Relaxed surfaces of BaMn2Ge2 (I4/mmm)

Miller indices refer to the conventional cell with roughly a = 4.5 Å, c = 11.0 Å. A slab's termination, or an adsorbate's site, needn't be the most stable one. Unless it was free, the lattice is the bulk crystal's, which may come from another functional.

A (001) slab (4 Ba, 8 Ge and 8 Mn atoms), relaxed in r2SCAN:
20
Lattice="6.3252 0 0 0 6.3252 0 0 0 26.7677" pbc="T T F"
Ba 0 0 8.084
Ge 3.163 0 9.441
Ge 0 3.163 9.441
Mn 1.646 1.646 10.654
Mn 4.679 1.646 10.654
Mn 1.646 4.679 10.654
Mn 4.679 4.679 10.654
Ge 0 0 11.916
Ge 3.163 3.163 12.1
Ba 3.163 0 13.384
Ba 0 3.163 13.384
Ge 0 0 14.667
Ge 3.163 3.163 14.852
Mn 1.516 1.516 16.114
Mn 4.809 1.516 16.114
Mn 1.516 4.809 16.114
Mn 4.809 4.809 16.114
Ge 3.163 0 17.326
Ge 0 3.163 17.326
Ba 3.163 3.163 18.684

A (001) slab (2 Ba, 4 Ge and 4 Mn atoms), relaxed in r2SCAN with the first 4 atoms held:
10
Lattice="4.4726 0 0 0 4.4726 0 0 0 25.3729" pbc="T T F"
Mn 2.236 0 10.642
Mn 0 2.236 10.642
Ge 0 0 11.989
Ba 2.236 2.236 13.384
Ba 0 0 7.967
Ge 2.236 2.236 9.218
Ge 0 0 14.808
Mn 2.236 0 16.139
Mn 0 2.236 16.139
Ge 2.236 2.236 17.15

A (103) slab (5 Ba, 10 Ge and 10 Mn atoms), relaxed in r2SCAN:
25
Lattice="4.4726 0 0 -2.2363 8.665 0 0 0 28.5377" pbc="T T F"
Mn 2.236 1.577 8.168
Ba 2.236 5.217 8.406
Ge 0 7.781 8.423
Ge 0 2.621 8.896
Mn 0 0.004 9.328
Mn 0 6.865 10.786
Ge 0 4.28 11.002
Ba 2.236 1.682 11.471
Ge 2.236 7.755 11.789
Mn 2.236 5.174 12.08
Mn 0 3.476 13.516
Ge 0 0.9 13.982
Ba 0 6.941 14.268
Ge 2.236 4.317 14.555
Mn 2.236 1.741 15.02
Mn 0 0.043 16.457
Ge 2.236 6.126 16.748
Ba 0 3.535 17.065
Ge 2.236 0.937 17.535
Mn 0 7.017 17.75
Mn 2.236 5.212 19.209
Ge 2.236 2.596 19.641
Ba 0 0 20.13
Ge 0 6.1 20.113
Mn 0 3.639 20.368

A (105) slab (12 Ba, 24 Ge and 24 Mn atoms), relaxed in r2SCAN:
60
Lattice="8.9452 0 0 -2.2363 12.4539 0 0 0 27.6166" pbc="T T F"
Ba -0.001 0.122 7.939
Ge 2.208 2.578 8.386
Ge 6.737 2.579 8.388
Mn 2.24 5.03 8.621
Mn 6.707 5.03 8.623
Mn 4.471 3.154 9.388
Mn 0.002 3.29 9.401
Ge 4.469 5.842 9.572
Ge 0.005 5.892 9.558
Ba 2.24 8.502 9.72
Ba 6.705 8.431 9.814
Ge -0.036 11.063 10.2
Ge 4.509 11.063 10.2
Mn 2.293 1.125 10.403
Mn 6.652 1.125 10.404
Mn 2.236 11.661 11.295
Mn 6.709 11.616 11.382
Ge 0 1.77 11.514
Ge 4.472 1.801 11.624
Ba 2.239 4.407 11.857
Ba 6.706 4.405 11.859
Ge 0.006 7.046 12.042
Ge 4.467 7.035 12.042
Mn -0.002 9.639 12.334
Mn 4.475 9.634 12.334
Mn 2.238 7.633 13.297
Mn 6.707 7.614 13.307
Ge 2.237 10.236 13.539
Ge 6.708 10.213 13.556
Ba 2.229 0.407 13.808
Ba 6.716 0.407 13.808
Ge 4.472 3.032 14.077
Ge 0.001 3.055 14.06
Mn 4.471 5.635 14.319
Mn 0.002 5.654 14.308
Mn 2.234 3.634 15.282
Mn 6.711 3.629 15.282
Ge 2.242 6.233 15.573
Ge 6.703 6.222 15.574
Ba 0.002 8.863 15.757
Ba 4.47 8.86 15.759
Ge 2.237 11.466 15.992
Ge 6.709 11.498 16.102
Mn 0 1.651 16.234
Mn 4.473 1.607 16.321
Mn 0.057 12.143 17.212
Mn 4.416 12.143 17.213
Ge 2.2 2.204 17.416
Ge 6.745 2.204 17.415
Ba 0.004 4.837 17.802
Ba 4.469 4.766 17.896
Ge 2.24 7.426 18.044
Ge 6.704 7.375 18.058
Mn 6.707 9.977 18.215
Mn 2.238 10.114 18.229
Mn 0.002 8.237 18.992
Mn 4.469 8.238 18.994
Ge -0.028 10.689 19.228
Ge 4.501 10.69 19.23
Ba 0.001 0.692 19.677

A (104) slab (10 Ba, 20 Ge and 20 Mn atoms, net moment 0.5 μB), relaxed in r2SCAN with the first 15 atoms held:
50
Lattice="4.4726 0 0 0 20.9847 0 0 0 27.4881" pbc="T T F"
Mn 2.236 4.299 12.575
Ge 2.236 6.91 12.555
Ba 0 9.545 12.575
Ge 2.236 12.181 12.596
Mn 2.236 14.792 12.575
Mn 0 2.393 13.744
Mn 0 12.885 13.744
Ge 0 15.496 13.724
Ba 2.236 18.131 13.744
Ge 0 20.767 13.764
Mn 2.236 0.486 14.913
Ge 2.236 3.097 14.893
Ba 0 5.732 14.913
Ge 2.236 8.368 14.933
Mn 2.236 10.978 14.913
Mn 2.236 1.35 8.109
Ge 2.236 19.891 8.209
Ba 2.236 4.873 8.917
Ge 0 2.202 9.01
Mn 0 20.537 9.099
Ge 0 7.4 9.246
Mn 0 9.876 9.328
Ba 0 13.425 10.09
Mn 2.236 8.17 10.245
Ge 2.236 10.819 10.201
Mn 2.236 18.533 10.242
Ge 2.236 16.067 10.418
Ba 2.236 0.958 11.435
Ge 0 3.577 11.36
Mn 0 16.716 11.405
Ge 0 19.305 11.377
Mn 0 6.161 11.462
Mn 0 9.126 16.028
Ge 0 11.712 16.118
Ba 2.236 14.332 16.058
Ge 0 16.953 16.068
Mn 0 19.571 16.088
Mn 2.236 17.709 17.15
Ba 0 1.938 17.319
Ge 2.236 4.508 17.303
Mn 2.236 7.146 17.251
Ge 2.236 20.287 17.261
Mn 0 5.446 18.165
Ge 0 7.917 18.258
Mn 0 15.719 18.401
Ge 0 13.084 18.465
Ba 2.236 10.461 18.571
Mn 2.236 14.045 19.32
Ge 2.236 16.534 19.427
Ba 0 18.962 19.557
